Relaxed structures: In0.25Al0.125Ga0.625As/Al0.875Ga0.125As on GaAs(001)

Each layer is strained to the substrate's lattice, and an alloy is one quasirandom cell.

A superlattice of the two layers (Al25As48Ga16In7), relaxed in r2SCAN:
96
Lattice="7.9917 0 0 0 7.9917 0 0 0 34.6327" pbc="T T T"
Ga 0.02 4.02 0.72
Al 3.971 4.019 0.756
In 0.029 7.973 0.756
In 3.965 7.973 0.765
As 6.01 4.088 2.115
As 1.975 3.994 2.214
As 5.997 7.889 2.332
As 1.993 0.004 2.436
Al 1.97 2.054 3.74
In 6.022 2.055 3.724
Ga 1.978 5.938 3.736
Ga 6.022 5.928 3.726
As 4.004 5.883 5.104
As 3.903 2.106 5.184
As 0.001 5.973 5.201
As 0.091 2.001 5.286
Ga 3.986 4.013 6.648
In 3.987 7.971 6.646
Ga 0.011 4.006 6.655
Ga 0.013 7.968 6.671
As 5.994 3.999 8.047
As 2 4.012 8.063
As 6.082 -0.001 8.177
As 1.912 7.983 8.195
Ga 6.011 2.048 9.529
Ga 1.983 2.051 9.527
Ga 1.983 5.948 9.526
Ga 6.012 5.947 9.527
As 3.995 2.093 10.926
As 0.013 5.888 10.941
As 3.986 5.902 10.903
As 0.003 2.108 10.963
Al 3.977 4.014 12.435
In 3.973 7.98 12.445
Ga 0.016 4.014 12.477
In 0.027 7.98 12.457
As 5.981 4.083 13.841
As 2.009 3.991 13.929
As 5.992 7.895 14.027
As 2.005 0.008 14.119
Al 1.999 2.043 15.445
In 5.993 2.044 15.443
Ga 2 5.95 15.431
Ga 5.992 5.941 15.431
As 0 5.963 16.858
As 3.995 5.966 16.864
As 0.1 2.02 16.955
As 3.899 2.018 16.957
Al 0.015 4.013 18.334
Ga 3.978 4.015 18.342
Al 0.016 7.968 18.286
Al 3.979 7.971 18.296
As 5.997 3.999 19.73
As 1.996 7.967 19.731
As 5.995 7.985 19.694
As 1.992 4.016 19.768
Al 1.998 1.989 21.136
Al 5.993 1.989 21.126
Al 5.992 6 21.135
Al 1.999 6 21.176
As 7.987 1.995 22.55
As 3.999 1.994 22.55
As 4.006 5.997 22.567
As 7.981 5.996 22.565
Al 3.998 0.002 23.973
Al 7.989 0.002 23.972
Al 3.998 3.993 23.972
Al 7.988 3.994 23.971
As 1.998 0.002 25.38
As 5.993 0.007 25.383
As 1.997 3.995 25.386
As 5.994 3.991 25.389
Al 1.996 1.994 26.799
Al 5.994 1.995 26.803
Al 1.995 5.998 26.796
Ga 5.993 5.999 26.799
As 3.997 1.984 28.208
As 7.99 1.986 28.213
As 0.001 6.007 28.218
As 3.993 6.01 28.214
Ga 4 3.994 29.602
Al 7.985 3.993 29.602
Al 4 0.006 29.652
Al 7.986 0.005 29.653
As 1.995 3.988 30.999
As 5.993 3.994 31.019
As 1.999 0.011 31.069
As 5.992 0.006 31.087
Al 2.003 5.964 32.423
Al 2.003 2.032 32.465
Al 5.986 2.031 32.476
Al 5.986 5.965 32.463
As 0.02 5.91 33.825
As 3.973 5.898 33.845
As 0.004 2.086 33.868
As 3.989 2.096 33.888
